Relaxed structures from a DFT study of these cases:
- the sublimation Ag2(thd)2(PEt3)2(s) → Ag2(thd)2(PEt3)2(g); molecular crystal, 2 formula units per primitive cell
- the sublimation 1/2 Ag2(thd)2(PEt3)2(s) → AgC17H34O2P(g); molecular crystal, 2 formula units per primitive cell
- solid Ag2(thd)2(PEt3)2; molecular crystal, 2 formula units per primitive cell
- gaseous Ag2(thd)2(PEt3)2; 2 formula units per primitive cell
- gaseous AgC17H34O2P, the monomer of Ag2(thd)2(PEt3)2; 2 formula units per primitive cell

They can include metastable forms, forms that only their symmetry keeps from distorting, and reference structures, such as a clean host or a free molecule. Many lattices were held, and may come from another functional.

The crystal (AgC17H34O2P), relaxed in rev-vdW-DF2 with the lattice free:
{"group": "P-1", "cell": {"a": 10.883, "b": 13.136, "c": 15.037, "alpha": 81.37, "beta": 87.19, "gamma": 69.57}, "sites": [["Ag", "2i", 0.1006, 0.4108, 0.8375], ["Ag", "2i", 0.1139, 0.5206, 0.6582], ["C", "2i", 0.0099, 0.3195, 0.0602], ["C", "2i", 0.012, 0.3167, 0.5584], ["C", "2i", 0.0154, 0.1698, 0.846], ["C", "2i", 0.0172, 0.1889, 0.3417], ["C", "2i", 0.0782, 0.7276, 0.1879], ["C", "2i", 0.1028, 0.2491, 0.3193], ["C", "2i", 0.1175, 0.7686, 0.6377], ["C", "2i", 0.1192, 0.9678, 0.6153], ["C", "2i", 0.121, 0.6624, 0.8912], ["C", "2i", 0.1391, 0.2585, 0.6122], ["C", "2i", 0.1458, 0.1477, 0.8731], ["C", "2i", 0.1697, 0.9416, 0.9053], ["C", "2i", 0.1961, 0.8465, 0.6101], ["C", "2i", 0.2063, 0.826, 0.259], ["C", "2i", 0.215, 0.7252, 0.2152], ["C", "2i", 0.2344, 0.0279, 0.9073], ["C", "2i", 0.2421, 0.8329, 0.5126], ["C", "2i", 0.2486, 0.1849, 0.3001], ["C", "2i", 0.2594, 0.1148, 0.2248], ["C", "2i", 0.2701, 0.4588, 0], ["C", "2i", 0.2757, 0.0244, 0.0046], ["C", "2i", 0.2826, 0.6209, 0.2811], ["C", "2i", 0.297, 0.7241, 0.1286], ["C", "2i", 0.3008, 0.3651, 0.5045], ["C", "2i", 0.3116, 0.1093, 0.3868], ["C", "2i", 0.3178, 0.8086, 0.6711], ["C", "2i", 0.3213, 0.2656, 0.2706], ["C", "2i", 0.3577, 0, 0.8479], ["C", "2i", 0.3593, 0.5171, 0.8196], ["C", "2i", 0.3607, 0.3387, 0.0072], ["C", "2i", 0.3752, 0.2658, 0.6891], ["C", "2i", 0.3904, 0.4334, 0.4975], ["C", "2i", 0.442, 0.5738, 0.8576], ["C", "2i", 0.4599, 0.1589, 0.6556], ["H", "2i", 0.0029, 0.6346, 0.0085], ["H", "2i", 0.0168, 0.9004, 0.1497], ["H", "2i", 0.0313, 0.3422, 0.4874], ["H", "2i", 0.0335, 0.0004, 0.57], ["H", "2i", 0.0452, 0.738, 0.4413], ["H", "2i", 0.0489, 0.6097, 0.4126], ["H", "2i", 0.059, 0.2323, 0.0532], ["H", "2i", 0.0611, 0.1003, 0.3441], ["H", "2i", 0.0755, 0.3459, 0.0975], ["H", "2i", 0.085, 0.9531, 0.951], ["H", "2i", 0.085, 0.9822, 0.6841], ["H", "2i", 0.1056, 0.706, 0.8217], ["H", "2i", 0.1184, 0.2297, 0.6823], ["H", "2i", 0.1342, 0.8382, 0.3141], ["H", "2i", 0.1369, 0.9415, 0.8371], ["H", "2i", 0.1584, 0.8626, 0.4656], ["H", "2i", 0.179, 0.9018, 0.2104], ["H", "2i", 0.1824, 0.4669, 0.0424], ["H", "2i", 0.183, 0.0165, 0.5945], ["H", "2i", 0.1837, 0.6943, 0.9263], ["H", "2i", 0.1907, 0.039, 0.0504], ["H", "2i", 0.2015, 0.1862, 0.5822], ["H", "2i", 0.2083, 0.0556, 0.2419], ["H", "2i", 0.2174, 0.4035, 0.4573], ["H", "2i", 0.2178, 0.1669, 0.1615], ["H", "2i", 0.2322, 0.6232, 0.3464], ["H", "2i", 0.2417, 0.8594, 0.9272], ["H", "2i", 0.2485, 0.7958, 0.0786], ["H", "2i", 0.2678, 0.0452, 0.4059], ["H", "2i", 0.2717, 0.3257, 0.2128], ["H", "2i", 0.2832, 0.547, 0.2549], ["H", "2i", 0.2899, 0.8161, 0.742], ["H", "2i", 0.2965, 0.746, 0.5071], ["H", "2i", 0.2985, 0.1564, 0.4434], ["H", "2i", 0.3026, 0.8142, 0.2875], ["H", "2i", 0.3067, 0.8809, 0.4918], ["H", "2i", 0.3117, 0.6491, 0.0985], ["H", "2i", 0.3137, 0.2884, 0.979], ["H", "2i", 0.3189, 0.5105, 0.024], ["H", "2i", 0.3199, 0.0873, 0.0082], ["H", "2i", 0.3249, 0.5567, 0.7509], ["H", "2i", 0.3251, 0.3125, 0.3246], ["H", "2i", 0.3322, 0.0018, 0.7774], ["H", "2i", 0.3355, 0.2493, 0.7567], ["H", "2i", 0.3381, 0.5157, 0.5161], ["H", "2i", 0.3483, 0.9433, 0.0291], ["H", "2i", 0.3543, 0.2826, 0.4865], ["H", "2i", 0.3634, 0.0685, 0.2126], ["H", "2i", 0.3775, 0.7225, 0.6667], ["H", "2i", 0.3786, 0.8598, 0.6504], ["H", "2i", 0.3846, 0.6144, 0.293], ["H", "2i", 0.3862, 0.3038, 0.0779], ["H", "2i", 0.3867, 0.6613, 0.8601], ["H", "2i", 0.3941, 0.7265, 0.144], ["H", "2i", 0.4025, 0.1062, 0.6483], ["H", "2i", 0.4082, 0.0591, 0.8498], ["H", "2i", 0.4176, 0.4305, 0.8149], ["H", "2i", 0.4177, 0.0688, 0.3769], ["H", "2i", 0.4225, 0.2201, 0.2513], ["H", "2i", 0.4261, 0.9169, 0.8723], ["H", "2i", 0.4274, 0.4433, 0.4284], ["H", "2i", 0.4335, 0.3184, 0.6951], ["H", "2i", 0.453, 0.3307, 0.9705], ["H", "2i", 0.4606, 0.8885, 0.2962], ["H", "2i", 0.4712, 0.4309, 0.1847], ["H", "2i", 0.4764, 0.3938, 0.5422], ["H", "2i", 0.4773, 0.5351, 0.9262], ["H", "2i", 0.4944, 0.8262, 0.4097], ["O", "2i", 0.0638, 0.6342, 0.1965], ["O", "2i", 0.0726, 0.3526, 0.3148], ["O", "2i", 0.1852, 0.667, 0.6388], ["O", "2i", 0.2009, 0.2192, 0.8711], ["P", "2i", 0.211, 0.5167, 0.8841], ["P", "2i", 0.2321, 0.3502, 0.6182]]}

A free molecule (2 Ag, 34 C, 68 H, 4 O and 2 P atoms), relaxed in rev-vdW-DF2:
110
pbc="F F F"
H 2.93 2.822 3.508
H -3.679 -3.854 -0.728
H 4.961 3.629 3.22
H 3.673 4.838 2.95
H 5.286 5.077 2.241
H 6.119 3.653 0.357
H 5.07 2.385 -0.347
H 5.77 2.167 1.281
H 4.297 5.388 -0.022
H 2.651 5.118 0.613
H 3.257 4.121 -0.74
H 2.715 -0.475 4.816
H 2.216 0.324 6.332
H 3.317 1.159 5.2
H -0.873 0.537 4.209
H -0.211 0.027 5.788
H 0.235 -0.841 4.288
H 0.016 2.927 4.68
H 1.712 3.157 5.174
H 0.583 2.303 6.25
H -3.896 -0.833 -3.966
H -5.285 -1.536 -3.091
H -4.913 -2.08 -4.75
H -4.797 -4.462 -3.986
H -5.2 -3.977 -2.324
H -3.745 -4.964 -2.644
H -2.853 -3.497 -5.207
H -1.746 -3.933 -3.877
H -1.836 -2.24 -4.443
H -2.257 -1.917 3.216
H -1.03 -3.129 2.818
H -2.402 -3.575 3.873
H -5.064 -3.502 1.232
H -4.62 -2.103 2.245
H -4.734 -3.729 2.972
H -3.329 -5.316 0.716
H -2.94 -5.49 2.441
H -1.648 -5.12 1.272
H 5.261 -1.045 -2.249
H 4.106 -0.001 -1.378
H 3.904 -0.3 -3.119
H 0.836 -1.463 -5.323
H 0.831 -2.884 -4.265
H 2.35 -2.006 -4.574
H 2.066 -3.91 0.271
H 0.469 -4.687 0.218
H 0.629 -3.03 0.859
H -1.282 3.6 2.781
H -1.462 1.952 2.124
H -2.584 3.247 1.626
H 1.418 4.502 -2.97
H 0.711 4.965 -1.413
H -0.337 4.727 -2.833
H -3.006 1.554 -2.754
H -2.081 2.809 -3.61
H -3.785 3.096 -3.198
H 3.688 -2.474 -0.921
H 3.401 -2.747 -2.65
H -0.116 -0.826 -3.091
H 1.41 0.033 -3.371
H -0.343 -2.983 -1.452
H 1.065 -3.87 -2.092
H 0.457 3.129 1.019
H -0.617 4.454 0.504
H 1.342 2.493 -1.47
H 0.268 2.254 -2.86
H -3.239 3.114 -0.752
H -2.243 4.327 -1.578
O 2.667 1.902 0.328
O 0.986 0.442 2.261
O -2.186 -1.244 -2.138
O -1.83 -1.545 0.773
C 2.524 2.231 2.692
C -3.06 -2.96 -0.722
C 3.028 2.495 1.403
C 1.568 1.251 3.053
C -2.882 -2.302 -1.954
C -2.552 -2.569 0.54
C 4.523 4.318 2.481
C 5.342 2.905 0.583
C 3.542 4.616 0.199
C 2.443 0.493 5.266
C 0.022 0.147 4.718
C 0.867 2.454 5.195
C -4.466 -1.758 -3.796
C -4.366 -4.138 -3.025
C -2.425 -3.149 -4.253
C -2.107 -2.982 2.993
C -4.429 -3.174 2.069
C -2.7 -4.921 1.528
C 4.2 -0.766 -2.166
C 1.269 -1.885 -4.403
C 0.995 -3.728 0.09
C -1.535 3.023 1.879
C 0.552 4.346 -2.307
C -2.849 2.642 -2.838
C 4.107 3.589 1.199
C 1.214 1.098 4.555
C -3.547 -2.861 -3.238
C -2.934 -3.421 1.778
C 3.338 -1.991 -1.848
C 0.972 -0.968 -3.214
C 0.736 -3.164 -1.309
C -0.58 3.375 0.737
C 0.421 2.863 -1.953
C -2.434 3.243 -1.493
P 1.569 -1.546 -1.568
P -0.94 2.418 -0.791
Ag 1.433 -0.027 0.173
Ag -1.364 0.157 -0.521

A free molecule (2 Ag, 34 C, 68 H, 4 O and 2 P atoms), relaxed in rev-vdW-DF2:
110
pbc="F F F"
H 1.201 -3.434 -3.746
H -3.688 3.441 1.36
H 3.177 -4.003 -4.524
H 2.542 -5.143 -3.303
H 4.288 -5.066 -3.632
H 5.671 -3.093 -2.948
H 4.92 -1.731 -2.06
H 4.559 -1.98 -3.791
H 4.786 -4.727 -1.218
H 3.048 -4.764 -0.815
H 4.048 -3.367 -0.321
H -1.345 0.053 -4.309
H -2.028 -0.961 -5.616
H -0.26 -0.752 -5.477
H -2.47 -3.122 -2.581
H -3.306 -2.237 -3.884
H -2.569 -1.34 -2.518
H -0.875 -4.262 -4.217
H -0.071 -3.294 -5.486
H -1.838 -3.478 -5.491
H -1.821 1.887 5.055
H -3.565 2.148 4.779
H -2.644 3.297 5.79
H -3.378 5.215 4.354
H -4.345 4.116 3.346
H -3.146 5.205 2.59
H -0.945 4.859 4.736
H -0.64 4.812 2.979
H -0.109 3.454 4.012
H -2.652 1.198 -2.36
H -2.708 2.982 -2.312
H -4.04 2.077 -3.076
H -5.531 0.69 0.066
H -4.405 -0.151 -1.036
H -5.732 0.849 -1.701
H -5.512 3.24 0.191
H -5.598 3.363 -1.579
H -4.28 4.175 -0.703
H 5.389 2.129 -0.856
H 4.207 0.794 -0.804
H 4.746 1.573 0.703
H 2.838 3.102 3.795
H 2.08 4.15 2.585
H 3.714 3.5 2.304
H 0.973 4.055 -2.011
H -0.633 4.526 -1.413
H -0.287 2.817 -1.777
H -1.393 -4.488 -0.542
H -1.736 -2.779 -0.175
H -1.927 -4.024 1.088
H 4 -3.046 2.62
H 2.762 -4.1 1.917
H 2.583 -3.502 3.586
H -0.547 -0.891 4.374
H 1.01 -1.647 4.783
H -0.488 -2.262 5.513
H 3.132 2.981 -1.536
H 3.599 3.733 0.002
H 1.136 1.775 2.52
H 2.762 1.146 2.201
H -0.279 3.268 0.714
H 1.041 4.446 0.5
H 0.747 -3.224 -0.264
H 0.59 -4.428 1.041
H 2.58 -1.702 1.05
H 2.362 -1.126 2.712
H -1.301 -3.061 3.279
H 0.281 -3.787 3.618
O 2.499 -1.616 -1.291
O -0.194 -0.852 -2.197
O -1.186 1.649 2.605
O -2.267 0.757 0.022
C 1.183 -2.639 -3.009
C -2.966 2.632 1.341
C 2.343 -2.48 -2.221
C 0.018 -1.84 -2.977
C -2.114 2.517 2.46
C -3.012 1.773 0.219
C 3.373 -4.46 -3.541
C 4.753 -2.493 -2.835
C 3.881 -4.106 -1.117
C -1.194 -0.861 -4.902
C -2.45 -2.203 -3.189
C -0.959 -3.355 -4.837
C -2.592 2.654 4.896
C -3.346 4.565 3.464
C -0.904 4.197 3.856
C -3.317 2.066 -2.245
C -4.989 0.769 -0.891
C -4.905 3.268 -0.727
C 4.484 1.76 -0.351
C 2.72 3.265 2.713
C 0.14 3.743 -1.363
C -1.31 -3.71 0.231
C 2.915 -3.23 2.572
C -0.054 -1.853 4.588
C 3.569 -3.401 -2.45
C -1.134 -2.097 -3.981
C -2.261 3.499 3.651
C -4.062 2.001 -0.898
C 3.341 2.771 -0.474
C 2.108 2.024 2.059
C 0.588 3.529 0.084
C 0.155 -3.503 0.623
C 2.194 -1.988 2.044
C -0.233 -2.83 3.423
P 1.769 2.131 0.25
P 0.368 -2.13 1.826
Ag 1.147 0.18 -0.824
Ag -0.78 -0.19 1.312

A free molecule (1 Ag, 17 C, 34 H, 2 O and 1 P atoms), relaxed in rev-vdW-DF2:
55
pbc="F F F"
H -2.353 -2.202 -1.499
H -2.402 -4.103 -0.365
H -3.757 -2.998 0.007
H -3.288 -4.26 1.168
H -1.159 -4.129 2.469
H -0.058 -2.732 2.26
H -0.222 -3.944 0.961
H -3.077 -2.561 2.992
H -3.514 -1.254 1.858
H -1.995 -1.149 2.787
H -0.256 -2.26 -4.094
H -1.696 -2.227 -5.149
H -1.803 -2.922 -3.511
H -1.363 1.357 -4.15
H -1.513 0.214 -5.517
H -0.022 0.263 -4.531
H -3.548 0.421 -3.168
H -3.75 -1.336 -2.962
H -3.645 -0.64 -4.599
H 1.908 0.082 4.239
H 0.834 0.132 2.815
H 0.983 1.553 3.879
H 1.757 5.398 3.218
H 3.238 4.827 2.427
H 2.509 3.882 3.747
H 4.728 0.842 0.232
H 5.332 2.053 -0.916
H 3.768 1.25 -1.208
H 3.273 0.373 2.159
H 3.418 1.826 3.165
H 1.164 4.389 0.993
H 0.458 3.448 2.3
H 3.443 3.607 -0.333
H 4.371 3.196 1.127
O -0.485 -0.714 0.804
O -0.347 0.401 -1.96
C -1.643 -1.456 -1.151
C -1.298 -1.502 0.215
C -1.18 -0.554 -2.132
Ag 0.674 0.988 -0.158
C -2.896 -3.533 0.438
C -0.768 -3.395 1.745
C -2.673 -1.838 2.265
C -1.349 -2.117 -4.108
C -1.118 0.343 -4.496
C -3.258 -0.563 -3.57
C 1.54 0.72 3.422
C 2.284 4.498 2.864
C 4.424 1.668 -0.429
C -1.925 -2.578 1.139
C -1.725 -0.721 -3.575
C 2.708 1.227 2.57
C 1.42 3.744 1.851
C 3.712 2.779 0.345
P 2.139 2.209 1.118

A free molecule (1 Ag, 17 C, 34 H, 2 O and 1 P atoms), relaxed in rev-vdW-DF2:
55
pbc="F F F"
H 0.542 2.449 2.402
H 2.114 1.894 3.847
H 2.666 3.019 2.573
H 3.843 2.017 3.451
H 3.989 -0.454 3.108
H 2.906 -1.268 1.938
H 2.25 -0.632 3.47
H 3.696 0.341 0.116
H 4.77 1.141 1.303
H 3.591 2.104 0.371
H -3.662 1.435 1.457
H -3.993 2.828 2.532
H -2.943 1.497 3.089
H -2.862 3.045 -0.358
H -1.583 4.237 0.002
H -3.201 4.424 0.732
H -0.568 4.346 2.347
H -1.126 3.219 3.616
H -2.207 4.498 3.018
H -1.175 -0.603 -5.628
H -1.358 0.03 -3.972
H -2.389 -1.302 -4.539
H -3.31 -4.641 -1.067
H -2.674 -3.144 -0.339
H -1.63 -4.575 -0.498
H 2.482 -2.218 -2.775
H 3.014 -3.469 -1.636
H 2.149 -2.026 -1.037
H 0.685 -1.453 -4.171
H -0.334 -2.809 -4.698
H -2.815 -2.951 -2.856
H -1.74 -4.354 -3.04
H 0.638 -4.057 -1.099
H 0.916 -4.238 -2.844
O 1.23 -0.125 0.429
O -1.512 1.005 0.228
C 0.296 1.713 1.645
C 1.324 0.808 1.293
C -1.011 1.772 1.125
Ag -0.599 -0.633 -0.822
C 2.829 2.025 3.02
C 2.98 -0.447 2.665
C 3.756 1.136 0.872
C -3.227 2.103 2.213
C -2.44 3.688 0.426
C -1.433 3.773 2.716
C -1.371 -0.886 -4.583
C -2.424 -3.994 -0.993
C 2.203 -2.759 -1.858
C 2.71 0.906 1.98
C -2.004 2.843 1.639
C -0.325 -1.887 -4.089
C -1.992 -3.506 -2.377
C 0.873 -3.501 -2.021
P -0.546 -2.364 -2.323
